Relaxed structures from a DFT study of the bcc Mo(110) / 28.5 O atoms per nm² / bcc Mo(110) junction

They can include metastable forms and reference structures, such as a clean host or a free molecule. Learned potentials proposed many of the starting structures, and made any amorphous part.

The stack (82 Mo and 16 O atoms), relaxed in r2SCAN under constraints:
98
Lattice="7.7178 0 0 2.5726 7.2764 0 0 0 37" pbc="T T F"
Mo 3.859 0 6.5
Mo 1.286 0.91 6.5
Mo 6.432 1.819 6.5
Mo 3.859 2.729 6.5
Mo 1.286 3.638 6.5
Mo 6.432 4.548 6.5
Mo 3.859 5.457 6.5
Mo 9.004 6.367 6.5
Mo 0 0 8.728
Mo 5.145 0.91 8.728
Mo 2.573 1.819 8.728
Mo 7.718 2.729 8.728
Mo 5.145 3.638 8.728
Mo 2.573 4.548 8.728
Mo 7.718 5.457 8.728
Mo 5.145 6.367 8.728
Mo 3.859 0 10.945
Mo 6.432 1.819 10.949
Mo 1.287 3.638 10.945
Mo 3.859 5.457 10.949
Mo 1.288 0.908 10.952
Mo 3.86 2.727 10.952
Mo 6.434 4.546 10.952
Mo 9.006 6.365 10.952
Mo 5.176 0.889 13.187
Mo 2.6 1.783 13.185
Mo 7.726 2.691 13.187
Mo 5.161 3.618 13.206
Mo 2.603 4.527 13.187
Mo 7.746 5.421 13.185
Mo 5.153 6.33 13.187
Mo 2.588 7.256 13.206
Mo 1.38 3.5 15.311
Mo 6.526 7.138 15.311
Mo 1.338 0.769 15.461
Mo 6.512 1.703 15.478
Mo 3.97 2.632 15.461
Mo 6.483 4.408 15.461
Mo 3.939 5.341 15.478
Mo 9.115 6.27 15.461
O 7.424 0.412 16.665
O 2.251 2.27 16.727
O 4.852 4.05 16.665
O 7.396 5.908 16.727
O 4.74 1.246 16.761
O 7.531 3.22 16.762
O 2.167 4.885 16.761
O 4.959 6.858 16.762
Mo 1.373 3.511 18.071
Mo 6.518 7.149 18.071
O 5.506 0.163 19.379
O 3.068 1.114 19.415
O 8.297 2.137 19.381
O 2.933 3.802 19.379
O 8.214 4.752 19.415
O 5.724 5.775 19.381
O 5.613 2.971 19.477
O 3.04 6.609 19.477
Mo 1.349 0.752 20.681
Mo 6.525 1.68 20.664
Mo 3.981 2.614 20.681
Mo 6.495 4.39 20.681
Mo 3.953 5.319 20.664
Mo 9.127 6.252 20.681
Mo 1.366 3.521 20.831
Mo 6.511 7.16 20.831
Mo 5.304 3.403 22.936
Mo 2.731 7.042 22.936
Mo 5.311 0.692 22.956
Mo 2.719 1.601 22.957
Mo 7.861 2.495 22.956
Mo 2.738 4.33 22.956
Mo 7.864 5.239 22.957
Mo 5.289 6.133 22.956
Mo 1.458 0.656 25.191
Mo 6.605 1.564 25.194
Mo 4.03 2.475 25.191
Mo 1.459 3.384 25.198
Mo 6.604 4.295 25.191
Mo 4.032 5.203 25.194
Mo 9.176 6.114 25.191
Mo 6.605 7.022 25.198
Mo 5.319 0.655 27.415
Mo 2.746 1.565 27.415
Mo 7.891 2.474 27.415
Mo 5.319 3.384 27.415
Mo 2.746 4.293 27.415
Mo 7.891 5.203 27.415
Mo 5.319 6.112 27.415
Mo 2.746 7.022 27.415
Mo 1.46 0.655 29.643
Mo 6.605 1.565 29.643
Mo 4.032 2.474 29.643
Mo 1.46 3.384 29.643
Mo 6.605 4.293 29.643
Mo 4.032 5.203 29.643
Mo 9.178 6.112 29.643
Mo 6.605 7.022 29.643

The stack (81 Mo and 16 O atoms), relaxed in r2SCAN under constraints:
97
Lattice="7.7178 0 0 2.5726 7.2764 0 0 0 37" pbc="T T F"
Mo 3.859 0 6.5
Mo 1.286 0.91 6.5
Mo 6.432 1.819 6.5
Mo 3.859 2.729 6.5
Mo 1.286 3.638 6.5
Mo 6.432 4.548 6.5
Mo 3.859 5.457 6.5
Mo 9.004 6.367 6.5
Mo 0 0 8.728
Mo 5.145 0.91 8.728
Mo 2.573 1.819 8.728
Mo 7.718 2.729 8.728
Mo 5.145 3.638 8.728
Mo 2.573 4.548 8.728
Mo 7.718 5.457 8.728
Mo 5.145 6.367 8.728
Mo 1.277 0.92 10.945
Mo 6.426 1.821 10.945
Mo 9.004 3.643 10.947
Mo 6.431 7.27 10.949
Mo 3.856 2.731 10.954
Mo 6.436 4.54 10.959
Mo 3.865 5.456 10.952
Mo 9 6.369 10.952
Mo 7.696 0.022 13.179
Mo 5.128 0.932 13.184
Mo 2.56 1.846 13.177
Mo 7.703 2.752 13.234
Mo 5.134 3.66 13.199
Mo 2.563 4.569 13.186
Mo 7.7 5.472 13.191
Mo 5.119 6.398 13.18
Mo 3.811 0.129 15.386
Mo 6.388 1.901 15.436
Mo 3.821 2.849 15.421
Mo 8.95 3.692 15.425
Mo 3.757 5.535 15.407
Mo 8.906 6.436 15.389
Mo 1.276 0.92 15.518
Mo 6.323 4.702 15.512
O 8.028 2.287 16.597
O 5.38 0.382 16.735
O 2.908 1.432 16.716
O 5.508 3.205 16.737
O 8.052 4.967 16.715
O 2.801 6.825 16.699
O 3.087 4.153 16.813
Mo 6.994 6.247 17.846
Mo 4.729 4.663 17.941
Mo 4.5 7.2 17.875
O 3.638 0.32 19.111
O 6.341 4.813 19.141
O 3.634 5.721 19.051
O 0.996 0.969 19.324
O 8.787 3.721 19.26
O 8.65 6.446 19.282
O 6.128 2.134 19.358
O 3.393 3.501 20.434
Mo 2.036 5.15 20.386
Mo 6.962 0.636 20.518
Mo 1.77 2.287 20.457
Mo 7.157 3.447 20.47
Mo 7.053 6.333 20.619
Mo 4.619 1.793 20.671
O 5.165 6.367 21.439
Mo 3.402 6.182 22.618
Mo 3.297 0.647 22.684
Mo 0.745 1.594 22.723
Mo 3.363 3.421 22.686
Mo 8.525 4.31 22.691
Mo 8.527 7.008 22.734
Mo 5.921 2.472 22.764
Mo 6.003 5.116 22.813
Mo 2.091 2.458 24.93
Mo 4.635 4.265 24.944
Mo 2.091 5.179 24.932
Mo 7.213 6.07 24.94
Mo 4.647 6.996 24.945
Mo 7.223 0.606 24.981
Mo 4.645 1.539 24.952
Mo 7.251 3.335 24.981
Mo 3.369 0.621 27.177
Mo 0.797 1.53 27.177
Mo 5.942 2.44 27.177
Mo 3.369 3.349 27.177
Mo 8.515 4.259 27.177
Mo 5.942 5.168 27.177
Mo 3.369 6.078 27.177
Mo 8.515 6.988 27.177
Mo 7.228 0.621 29.405
Mo 4.656 1.53 29.405
Mo 2.083 2.44 29.405
Mo 7.228 3.349 29.405
Mo 4.656 4.259 29.405
Mo 2.083 5.168 29.405
Mo 7.228 6.078 29.405
Mo 4.656 6.988 29.405

The stack (82 Mo and 16 O atoms), relaxed in r2SCAN under constraints:
98
Lattice="7.7178 0 0 2.5726 7.2764 0 0 0 37" pbc="T T F"
Mo 3.859 0 6.5
Mo 1.286 0.91 6.5
Mo 6.432 1.819 6.5
Mo 3.859 2.729 6.5
Mo 1.286 3.638 6.5
Mo 6.432 4.548 6.5
Mo 3.859 5.457 6.5
Mo 9.004 6.367 6.5
Mo 0 0 8.728
Mo 5.145 0.91 8.728
Mo 2.573 1.819 8.728
Mo 7.718 2.729 8.728
Mo 5.145 3.638 8.728
Mo 2.573 4.548 8.728
Mo 7.718 5.457 8.728
Mo 5.145 6.367 8.728
Mo 3.86 0.005 10.949
Mo 1.284 0.912 10.941
Mo 6.427 1.821 10.949
Mo 1.287 3.643 10.949
Mo 6.429 4.55 10.941
Mo 3.854 5.459 10.949
Mo 3.859 2.728 10.951
Mo 9.004 6.366 10.951
Mo 7.694 0.029 13.198
Mo 5.127 0.935 13.196
Mo 2.553 1.851 13.198
Mo 7.701 2.751 13.175
Mo 5.121 3.667 13.198
Mo 2.554 4.574 13.196
Mo 7.698 5.489 13.198
Mo 5.129 6.39 13.175
Mo 3.749 0.088 15.4
Mo 1.206 1.029 15.424
Mo 6.386 1.952 15.401
Mo 8.895 3.727 15.4
Mo 6.351 4.667 15.424
Mo 3.813 5.591 15.401
Mo 3.794 2.826 15.537
Mo 8.939 6.464 15.537
O 8.013 2.314 16.601
O 5.44 5.952 16.601
O 2.858 1.371 16.734
O 5.476 3.224 16.735
O 8.003 5.01 16.734
O 2.904 6.863 16.735
O 5.424 0.518 16.763
O 2.852 4.156 16.763
Mo 4.502 1.825 17.931
Mo 9.647 5.463 17.931
O 3.687 0.437 19.269
O 6.082 2.131 19.269
O 3.627 3.064 19.259
O 8.832 4.075 19.269
O 3.51 5.769 19.269
O 8.772 6.702 19.259
O 1.022 1.289 19.36
O 6.167 4.927 19.36
Mo 7.081 3.636 20.539
Mo 4.508 7.274 20.539
Mo 7.108 0.924 20.56
Mo 1.912 2.706 20.56
Mo 4.535 4.562 20.56
Mo 7.057 6.344 20.56
Mo 4.498 1.829 20.678
Mo 9.644 5.467 20.678
Mo 3.275 0.809 22.823
Mo 0.713 1.72 22.804
Mo 5.865 2.642 22.822
Mo 3.277 3.55 22.824
Mo 8.42 4.448 22.823
Mo 5.858 5.358 22.804
Mo 3.293 6.28 22.822
Mo 8.423 7.188 22.824
Mo 7.161 0.788 25.059
Mo 4.59 1.696 25.066
Mo 2.016 2.608 25.059
Mo 7.162 3.516 25.062
Mo 4.588 4.426 25.059
Mo 2.017 5.334 25.066
Mo 7.162 6.246 25.059
Mo 4.589 7.154 25.062
Mo 3.304 0.787 27.283
Mo 0.731 1.696 27.283
Mo 5.876 2.606 27.283
Mo 3.304 3.515 27.283
Mo 8.449 4.425 27.283
Mo 5.876 5.335 27.283
Mo 3.304 6.244 27.283
Mo 8.449 7.154 27.283
Mo 7.163 0.787 29.511
Mo 4.59 1.696 29.511
Mo 2.017 2.606 29.511
Mo 7.163 3.515 29.511
Mo 4.59 4.425 29.511
Mo 2.017 5.335 29.511
Mo 7.163 6.244 29.511
Mo 4.59 7.154 29.511

The stack (80 Mo and 16 O atoms), relaxed in r2SCAN under constraints:
96
Lattice="7.7178 0 0 2.5726 7.2764 0 0 0 37" pbc="T T F"
Mo 3.859 0 6.5
Mo 1.286 0.91 6.5
Mo 6.432 1.819 6.5
Mo 3.859 2.729 6.5
Mo 1.286 3.638 6.5
Mo 6.432 4.548 6.5
Mo 3.859 5.457 6.5
Mo 9.004 6.367 6.5
Mo 0 0 8.728
Mo 5.145 0.91 8.728
Mo 2.573 1.819 8.728
Mo 7.718 2.729 8.728
Mo 5.145 3.638 8.728
Mo 2.573 4.548 8.728
Mo 7.718 5.457 8.728
Mo 5.145 6.367 8.728
Mo 1.278 0.921 10.947
Mo 6.428 1.821 10.946
Mo 9.004 3.646 10.946
Mo 3.857 2.732 10.953
Mo 6.437 4.541 10.96
Mo 3.867 5.457 10.95
Mo 9 6.37 10.952
Mo 6.433 7.271 10.95
Mo 7.695 0.022 13.173
Mo 5.128 0.927 13.189
Mo 2.559 1.846 13.174
Mo 7.698 2.751 13.236
Mo 5.137 3.659 13.192
Mo 2.555 4.574 13.182
Mo 7.698 5.474 13.2
Mo 5.125 6.399 13.181
Mo 3.818 0.12 15.412
Mo 6.397 1.895 15.428
Mo 3.826 2.846 15.389
Mo 8.944 3.715 15.436
Mo 3.76 5.551 15.386
Mo 8.904 6.444 15.42
Mo 1.278 0.933 15.51
Mo 6.331 4.703 15.529
O 8.032 2.296 16.608
O 2.919 1.46 16.695
O 5.472 3.168 16.705
O 3.005 4.156 16.734
O 2.82 6.836 16.701
O 5.352 0.305 16.808
O 8.04 4.984 16.755
Mo 4.643 4.62 17.884
Mo 6.899 6.209 17.948
Mo 4.565 7.248 17.863
O 6.297 4.655 19.012
O 3.625 0.296 19.053
O 3.677 5.809 19.079
O 6.185 1.983 19.244
O 1.267 1.194 19.321
O 3.641 3.16 19.335
Mo 7.406 0.9 20.382
Mo 4.508 1.685 20.438
Mo 1.916 2.764 20.487
Mo 6.987 3.377 20.471
O 8.662 4.51 20.536
O 8.254 7.208 20.588
Mo 4.352 4.556 20.659
O 4.974 6.364 21.424
Mo 3.178 0.717 22.567
Mo 8.471 4.425 22.628
Mo 8.464 7.083 22.59
Mo 0.7 1.698 22.69
Mo 5.853 2.539 22.676
Mo 3.304 3.446 22.714
Mo 3.3 6.229 22.705
Mo 5.917 5.181 22.774
Mo 7.146 0.715 24.905
Mo 4.575 1.591 24.886
Mo 2.024 2.537 24.925
Mo 7.18 3.421 24.934
Mo 4.607 4.351 24.905
Mo 2.007 5.265 24.892
Mo 7.172 6.178 24.892
Mo 4.576 7.079 24.897
Mo 3.309 0.708 27.128
Mo 0.736 1.618 27.128
Mo 5.881 2.527 27.128
Mo 3.309 3.437 27.128
Mo 8.454 4.347 27.128
Mo 5.881 5.256 27.128
Mo 3.309 6.166 27.128
Mo 8.454 7.075 27.128
Mo 7.167 0.708 29.356
Mo 4.595 1.618 29.356
Mo 2.022 2.527 29.356
Mo 7.167 3.437 29.356
Mo 4.595 4.347 29.356
Mo 2.022 5.256 29.356
Mo 7.167 6.166 29.356
Mo 4.595 7.075 29.356

The stack (82 Mo and 16 O atoms), relaxed in r2SCAN under constraints:
98
Lattice="7.7178 0 0 2.5726 7.2764 0 0 0 37" pbc="T T F"
Mo 3.859 0 6.5
Mo 1.286 0.91 6.5
Mo 6.432 1.819 6.5
Mo 3.859 2.729 6.5
Mo 1.286 3.638 6.5
Mo 6.432 4.548 6.5
Mo 3.859 5.457 6.5
Mo 9.004 6.367 6.5
Mo 0 0 8.728
Mo 5.145 0.91 8.728
Mo 2.573 1.819 8.728
Mo 7.718 2.729 8.728
Mo 5.145 3.638 8.728
Mo 2.573 4.548 8.728
Mo 7.718 5.457 8.728
Mo 5.145 6.367 8.728
Mo 6.431 1.814 10.945
Mo 6.431 4.545 10.943
Mo 3.859 5.457 10.945
Mo 9.005 6.363 10.949
Mo 6.431 7.274 10.945
Mo 1.287 0.91 10.953
Mo 3.856 2.725 10.952
Mo 1.287 3.634 10.955
Mo 5.167 0.868 13.199
Mo 2.603 1.78 13.207
Mo 7.743 2.697 13.191
Mo 5.162 3.604 13.177
Mo 2.595 4.519 13.196
Mo 7.742 5.435 13.195
Mo 5.179 6.345 13.192
Mo 2.606 7.245 13.198
Mo 6.48 1.661 15.424
Mo 3.94 2.596 15.436
Mo 1.363 3.521 15.402
Mo 6.463 4.403 15.376
Mo 3.971 5.357 15.428
Mo 1.377 0.799 15.461
Mo 9.113 6.266 15.455
Mo 6.517 7.143 15.514
O 7.436 0.402 16.62
O 4.86 1.291 16.637
O 4.862 4.037 16.623
O 4.874 6.763 16.641
O 7.352 3.105 16.662
O 2.382 5.017 16.719
O 7.479 5.733 16.739
O 2.279 2.362 16.801
Mo 2.062 3.809 18.33
Mo 7.65 4.293 18.318
O 7.433 5.74 19.848
O 2.233 2.368 19.909
O 7.33 3.084 19.929
O 7.421 0.423 20.028
O 4.837 1.338 20.007
O 4.85 4.065 20.025
O 2.36 4.996 19.986
O 4.852 6.811 20.011
Mo 3.195 0.959 21.134
Mo 5.763 0.026 21.188
Mo 8.317 1.836 21.193
Mo 5.741 2.745 21.22
Mo 8.349 4.581 21.246
Mo 5.772 5.506 21.212
Mo 3.232 6.44 21.224
Mo 3.249 3.699 21.272
Mo 7.109 6.321 23.442
Mo 4.545 7.233 23.45
Mo 7.106 0.856 23.451
Mo 4.533 1.756 23.456
Mo 1.97 2.667 23.453
Mo 7.116 3.582 23.452
Mo 4.549 4.498 23.472
Mo 1.969 5.405 23.458
Mo 3.281 0.828 25.704
Mo 0.707 1.738 25.7
Mo 5.853 2.644 25.704
Mo 3.281 3.556 25.706
Mo 8.425 4.467 25.694
Mo 5.856 5.376 25.697
Mo 3.281 6.287 25.704
Mo 8.425 7.192 25.696
Mo 7.139 0.825 27.921
Mo 4.567 1.735 27.921
Mo 1.994 2.644 27.921
Mo 7.139 3.554 27.921
Mo 4.567 4.463 27.921
Mo 1.994 5.373 27.921
Mo 7.139 6.282 27.921
Mo 4.567 7.192 27.921
Mo 3.281 0.825 30.149
Mo 0.708 1.735 30.149
Mo 5.853 2.644 30.149
Mo 3.281 3.554 30.149
Mo 8.426 4.463 30.149
Mo 5.853 5.373 30.149
Mo 3.281 6.282 30.149
Mo 8.426 7.192 30.149

The stack (82 Mo and 16 O atoms), relaxed in r2SCAN under constraints:
98
Lattice="7.7178 0 0 2.5726 7.2764 0 0 0 37" pbc="T T F"
Mo 3.859 0 6.5
Mo 1.286 0.91 6.5
Mo 6.432 1.819 6.5
Mo 3.859 2.729 6.5
Mo 1.286 3.638 6.5
Mo 6.432 4.548 6.5
Mo 3.859 5.457 6.5
Mo 9.004 6.367 6.5
Mo 0 0 8.728
Mo 5.145 0.91 8.728
Mo 2.573 1.819 8.728
Mo 7.718 2.729 8.728
Mo 5.145 3.638 8.728
Mo 2.573 4.548 8.728
Mo 7.718 5.457 8.728
Mo 5.145 6.367 8.728
Mo 3.858 -0.001 10.948
Mo 1.282 0.912 10.944
Mo 3.863 2.727 10.949
Mo 1.29 3.639 10.946
Mo 3.861 5.456 10.95
Mo 6.433 1.82 10.95
Mo 6.438 4.543 10.951
Mo 9.002 6.365 10.953
Mo 5.171 0.886 13.194
Mo 2.594 1.806 13.178
Mo 7.736 2.692 13.217
Mo 5.168 3.605 13.211
Mo 2.59 4.516 13.204
Mo 7.75 5.416 13.192
Mo 5.165 6.324 13.16
Mo 2.584 7.248 13.186
Mo 1.378 0.759 15.339
Mo 6.554 7.168 15.308
Mo 6.493 4.421 15.444
Mo 3.912 5.311 15.431
Mo 6.521 1.705 15.504
Mo 3.935 2.606 15.482
Mo 1.36 3.546 15.481
Mo 9.123 6.277 15.471
O 7.438 3.14 16.638
O 4.85 4.029 16.626
O 2.282 4.948 16.646
O 2.218 2.173 16.722
O 7.374 5.927 16.718
O 7.567 0.486 16.785
O 4.758 1.243 16.758
O 4.849 6.771 16.808
Mo 6.465 7.173 18.139
Mo 1.456 0.849 18.165
O 5.499 0.26 19.519
O 3.072 1.252 19.496
O 3.162 6.78 19.546
O 8.264 2.095 19.586
O 5.702 5.85 19.581
O 5.638 3.075 19.658
O 3.071 3.994 19.678
O 8.2 4.883 19.666
Mo 6.515 1.746 20.832
Mo 6.561 4.477 20.823
Mo 3.986 5.416 20.822
Mo 9.118 6.317 20.8
Mo 4.009 2.712 20.873
Mo 1.428 3.601 20.86
Mo 1.367 0.855 20.996
Mo 6.543 7.263 20.965
Mo 5.337 0.775 23.118
Mo 2.756 1.698 23.143
Mo 7.889 2.607 23.112
Mo 5.331 3.507 23.099
Mo 2.752 4.417 23.093
Mo 7.902 5.33 23.087
Mo 5.327 6.217 23.126
Mo 2.75 7.137 23.11
Mo 1.489 0.747 25.356
Mo 6.636 1.658 25.351
Mo 4.06 2.567 25.355
Mo 1.482 3.48 25.353
Mo 6.631 4.384 25.359
Mo 4.058 5.296 25.355
Mo 9.205 6.203 25.354
Mo 6.639 7.111 25.36
Mo 5.348 0.747 27.576
Mo 2.775 1.656 27.576
Mo 7.92 2.566 27.576
Mo 5.348 3.476 27.576
Mo 2.775 4.385 27.576
Mo 7.92 5.295 27.576
Mo 5.348 6.204 27.576
Mo 2.775 7.114 27.576
Mo 1.489 0.747 29.804
Mo 6.634 1.656 29.804
Mo 4.061 2.566 29.804
Mo 1.489 3.476 29.804
Mo 6.634 4.385 29.804
Mo 4.061 5.295 29.804
Mo 9.207 6.204 29.804
Mo 6.634 7.114 29.804

The stack (82 Mo and 16 O atoms, net moment 1.8 μB), relaxed in r2SCAN under constraints:
98
Lattice="7.7178 0 0 2.5726 7.2764 0 0 0 37" pbc="T T F"
Mo 3.859 0 6.5
Mo 1.286 0.91 6.5
Mo 6.432 1.819 6.5
Mo 3.859 2.729 6.5
Mo 1.286 3.638 6.5
Mo 6.432 4.548 6.5
Mo 3.859 5.457 6.5
Mo 9.004 6.367 6.5
Mo 0 0 8.728
Mo 5.145 0.91 8.728
Mo 2.573 1.819 8.728
Mo 7.718 2.729 8.728
Mo 5.145 3.638 8.728
Mo 2.573 4.548 8.728
Mo 7.718 5.457 8.728
Mo 5.145 6.367 8.728
Mo 1.279 0.919 10.943
Mo 6.428 1.822 10.946
Mo 9.002 3.646 10.947
Mo 3.857 2.731 10.951
Mo 6.437 4.542 10.957
Mo 3.869 5.456 10.951
Mo 9 6.371 10.952
Mo 6.433 7.271 10.95
Mo 7.697 0.025 13.172
Mo 5.129 0.926 13.188
Mo 2.56 1.85 13.174
Mo 7.699 2.751 13.232
Mo 5.139 3.66 13.199
Mo 2.553 4.576 13.179
Mo 7.699 5.472 13.208
Mo 5.129 6.395 13.18
Mo 3.82 0.12 15.407
Mo 6.393 1.896 15.441
Mo 3.818 2.848 15.372
Mo 3.757 5.55 15.377
Mo 8.906 6.455 15.412
Mo 1.278 0.944 15.501
Mo 8.934 3.718 15.455
Mo 6.335 4.726 15.581
O 8.028 2.297 16.606
O 2.925 1.439 16.71
O 5.466 3.171 16.702
O 2.962 4.146 16.686
O 8.041 5.014 16.742
O 2.842 6.837 16.698
O 5.368 0.36 16.752
Mo 4.581 7.246 17.822
Mo 4.614 4.578 17.865
Mo 7.003 6.254 18.053
O 6.102 4.803 19.229
O 3.621 5.787 19.244
O 3.517 0.263 19.278
O 1.141 1.186 19.288
O 3.649 3.109 19.27
O 8.726 6.746 19.297
O 6.201 2.18 19.372
O 8.659 4.013 19.487
Mo 7.114 0.873 20.528
Mo 4.532 1.777 20.573
Mo 1.969 2.696 20.569
Mo 6.976 3.558 20.58
Mo 9.609 5.51 20.556
Mo 4.421 4.466 20.671
Mo 4.496 7.2 20.734
O 7.689 5.448 21.459
Mo 8.409 7.1 22.719
Mo 3.289 0.752 22.832
Mo 0.693 1.652 22.84
Mo 5.857 2.534 22.809
Mo 3.288 3.472 22.845
Mo 5.89 5.324 22.78
Mo 3.292 6.201 22.843
Mo 8.507 4.259 22.897
Mo 7.165 0.702 25.051
Mo 4.606 1.605 25.064
Mo 2.046 2.492 25.093
Mo 7.164 3.43 25.08
Mo 4.611 4.34 25.054
Mo 2.028 5.256 25.075
Mo 7.184 6.149 25.059
Mo 4.606 7.061 25.072
Mo 3.322 0.692 27.292
Mo 0.749 1.601 27.292
Mo 5.894 2.511 27.292
Mo 3.322 3.42 27.292
Mo 8.467 4.33 27.292
Mo 5.894 5.24 27.292
Mo 3.322 6.149 27.292
Mo 8.467 7.059 27.292
Mo 7.181 0.692 29.52
Mo 4.608 1.601 29.52
Mo 2.035 2.511 29.52
Mo 7.181 3.42 29.52
Mo 4.608 4.33 29.52
Mo 2.035 5.24 29.52
Mo 7.181 6.149 29.52
Mo 4.608 7.059 29.52

One of the parted halves (42 Mo and 8 O atoms), relaxed in r2SCAN with the first 16 atoms held:
50
Lattice="7.7178 0 0 2.5726 7.2764 0 0 0 37" pbc="T T F"
Mo 3.859 0 6.5
Mo 1.286 0.91 6.5
Mo 6.432 1.819 6.5
Mo 3.859 2.729 6.5
Mo 1.286 3.638 6.5
Mo 6.432 4.548 6.5
Mo 3.859 5.457 6.5
Mo 9.004 6.367 6.5
Mo 0 0 8.728
Mo 5.145 0.91 8.728
Mo 2.573 1.819 8.728
Mo 7.718 2.729 8.728
Mo 5.145 3.638 8.728
Mo 2.573 4.548 8.728
Mo 7.718 5.457 8.728
Mo 5.145 6.367 8.728
Mo 6.438 1.816 10.948
Mo 1.289 3.634 10.948
Mo 6.436 4.539 10.94
Mo 3.862 5.456 10.944
Mo 6.435 7.273 10.944
Mo 1.276 0.919 10.95
Mo 3.854 2.731 10.966
Mo 9 6.371 10.964
Mo 5.157 6.349 13.131
Mo 5.163 0.907 13.206
Mo 2.59 1.819 13.176
Mo 7.722 2.725 13.237
Mo 5.177 3.597 13.195
Mo 2.567 4.531 13.206
Mo 7.745 5.413 13.196
Mo 2.567 7.261 13.178
Mo 1.374 0.783 15.326
Mo 3.894 5.374 15.334
Mo 6.491 7.212 15.335
Mo 3.895 2.688 15.442
Mo 9.027 6.319 15.443
Mo 6.467 4.494 15.451
Mo 6.541 1.712 15.565
Mo 1.348 3.499 15.565
O 4.84 4.131 16.601
O 7.35 5.907 16.601
O 7.396 3.181 16.687
O 4.672 1.311 16.751
O 2.347 5.125 16.75
O 6.925 0.409 17.138
O 2.451 2.703 17.139
Mo 2.851 0.942 17.572
Mo 3.306 6.718 17.572
O 1.787 0.199 18.965

One of the parted halves (40 Mo and 8 O atoms), relaxed in r2SCAN with the first 16 atoms held:
48
Lattice="7.7178 0 0 2.5726 7.2764 0 0 0 37" pbc="T T F"
Mo 5.348 0.747 27.576
Mo 2.775 1.656 27.576
Mo 7.92 2.566 27.576
Mo 5.348 3.476 27.576
Mo 2.775 4.385 27.576
Mo 7.92 5.295 27.576
Mo 5.348 6.204 27.576
Mo 2.775 7.114 27.576
Mo 1.489 0.747 29.804
Mo 6.634 1.656 29.804
Mo 4.061 2.566 29.804
Mo 1.489 3.476 29.804
Mo 6.634 4.385 29.804
Mo 4.061 5.295 29.804
Mo 9.207 6.204 29.804
Mo 6.634 7.114 29.804
O 7.64 0.226 19.698
O 5.068 1.136 19.698
O 2.495 2.045 19.697
O 7.641 2.955 19.698
O 5.067 3.864 19.698
O 2.495 4.774 19.698
O 7.64 5.684 19.698
O 5.068 6.593 19.698
Mo 1.558 0.64 20.856
Mo 6.704 1.551 20.857
Mo 4.131 2.459 20.857
Mo 1.559 3.37 20.856
Mo 6.703 4.279 20.857
Mo 4.131 5.188 20.857
Mo 9.276 6.098 20.857
Mo 6.704 7.008 20.857
Mo 5.375 0.711 23.106
Mo 2.802 1.62 23.106
Mo 7.947 2.53 23.106
Mo 5.374 3.439 23.106
Mo 2.802 4.349 23.106
Mo 7.947 5.259 23.106
Mo 5.375 6.168 23.106
Mo 2.802 7.078 23.106
Mo 1.491 0.74 25.356
Mo 6.637 1.65 25.356
Mo 4.064 2.559 25.356
Mo 1.492 3.469 25.356
Mo 6.637 4.379 25.356
Mo 4.064 5.288 25.356
Mo 9.209 6.198 25.356
Mo 6.637 7.107 25.356

One of the parted halves (39 Mo and 6 O atoms), relaxed in r2SCAN with the first 16 atoms held:
45
Lattice="7.7178 0 0 2.5726 7.2764 0 0 0 37" pbc="T T F"
Mo 3.859 0 6.5
Mo 1.286 0.91 6.5
Mo 6.432 1.819 6.5
Mo 3.859 2.729 6.5
Mo 1.286 3.638 6.5
Mo 6.432 4.548 6.5
Mo 3.859 5.457 6.5
Mo 9.004 6.367 6.5
Mo 0 0 8.728
Mo 5.145 0.91 8.728
Mo 2.573 1.819 8.728
Mo 7.718 2.729 8.728
Mo 5.145 3.638 8.728
Mo 2.573 4.548 8.728
Mo 7.718 5.457 8.728
Mo 5.145 6.367 8.728
Mo 1.29 0.914 10.939
Mo 6.437 1.82 10.913
Mo 8.99 6.36 10.943
Mo 3.856 2.72 10.957
Mo 1.31 3.652 10.956
Mo 6.431 4.547 10.967
Mo 3.867 5.448 10.981
Mo 6.408 7.27 10.959
Mo 0.01 0.004 13.133
Mo 5.162 0.875 13.189
Mo 2.597 1.838 13.215
Mo 7.752 2.709 13.188
Mo 5.186 3.597 13.177
Mo 2.613 4.584 13.211
Mo 7.7 5.434 13.177
Mo 5.083 6.4 13.229
Mo 6.248 4.569 15.282
Mo 9.173 6.272 15.277
Mo 4.17 0.081 15.369
Mo 1.45 0.781 15.449
Mo 6.542 1.684 15.378
Mo 3.837 2.846 15.385
Mo 8.782 3.55 15.394
O 2.802 4.589 15.474
O 5.091 6.187 15.5
O 7.577 0.215 16.507
O 4.815 1.555 16.521
O 7.14 3.295 16.502
O 2.144 2.282 16.556

One of the parted halves (43 Mo and 10 O atoms), relaxed in r2SCAN with the first 16 atoms held:
53
Lattice="7.7178 0 0 2.5726 7.2764 0 0 0 37" pbc="T T F"
Mo 5.348 0.747 27.576
Mo 2.775 1.656 27.576
Mo 7.92 2.566 27.576
Mo 5.348 3.476 27.576
Mo 2.775 4.385 27.576
Mo 7.92 5.295 27.576
Mo 5.348 6.204 27.576
Mo 2.775 7.114 27.576
Mo 1.489 0.747 29.804
Mo 6.634 1.656 29.804
Mo 4.061 2.566 29.804
Mo 1.489 3.476 29.804
Mo 6.634 4.385 29.804
Mo 4.061 5.295 29.804
Mo 9.207 6.204 29.804
Mo 6.634 7.114 29.804
O 3.69 0.084 17.3
O 3.951 5.728 17.303
O 6.53 4.532 17.373
Mo 4.902 4.552 18.352
Mo 7.056 6.075 18.35
Mo 4.734 7.075 18.529
O 5.568 0.166 19.52
O 3.249 3.986 19.524
O 3.112 1.302 19.638
O 5.661 3 19.568
O 8.266 4.841 19.565
O 3.001 6.681 19.641
O 8.247 2.11 19.676
Mo 6.522 4.546 20.736
Mo 1.467 0.784 20.849
Mo 6.592 1.734 20.857
Mo 4.04 2.7 20.9
Mo 1.437 3.548 20.855
Mo 3.954 5.383 20.91
Mo 9.088 6.27 20.897
Mo 6.589 7.246 20.908
Mo 5.327 0.768 23.113
Mo 2.767 1.688 23.147
Mo 7.902 2.59 23.061
Mo 5.345 3.497 23.106
Mo 2.76 4.413 23.116
Mo 7.899 5.304 23.104
Mo 5.327 6.233 23.124
Mo 2.748 7.133 23.146
Mo 6.638 4.378 25.345
Mo 1.479 0.758 25.358
Mo 6.629 1.66 25.358
Mo 4.06 2.57 25.352
Mo 1.488 3.483 25.357
Mo 4.07 5.291 25.355
Mo 9.2 6.207 25.353
Mo 6.637 7.106 25.356
